Relaxed structures from a DFT study of gaseous AsO(OH)2; name: dihydroxooxoarsenic

They can include metastable forms and fragments. An ion may have rearranged or come apart. Learned potentials proposed many of the starting structures.

The neutral form of AsO(OH)2 (1 As, 2 H and 3 O atoms, doublet), relaxed in ωB97X-D3(BJ):
6
pbc="F F F"
As 0.409 -0.679 -0.157
O -0.814 -1.77 -0.179
O 0.166 0.513 1.133
H -0.346 0.122 1.852
O 0.387 0.464 -1.493
H 0.198 1.35 -1.155

The cation of AsO(OH)2 (1 As, 2 H and 3 O atoms, charge +1, singlet), relaxed in ωB97X-D3(BJ):
6
pbc="F F F"
As 0.186 0.05 0.235
O 1.159 0.303 1.451
O -1.037 -1.082 0.072
H -1.155 -1.673 0.84
O 0.098 0.841 -1.238
H 0.748 1.561 -1.36

The anion of AsO(OH)2 (1 As, 2 H and 3 O atoms, charge -1, singlet), relaxed in ωB97X-D3(BJ):
6
pbc="F F F"
As 0.645 -0.716 -0.124
O -0.924 -1.277 -0.156
O 0.589 0.278 1.431
H -0.358 0.296 1.624
O 0.502 0.676 -1.329
H -0.455 0.742 -1.447
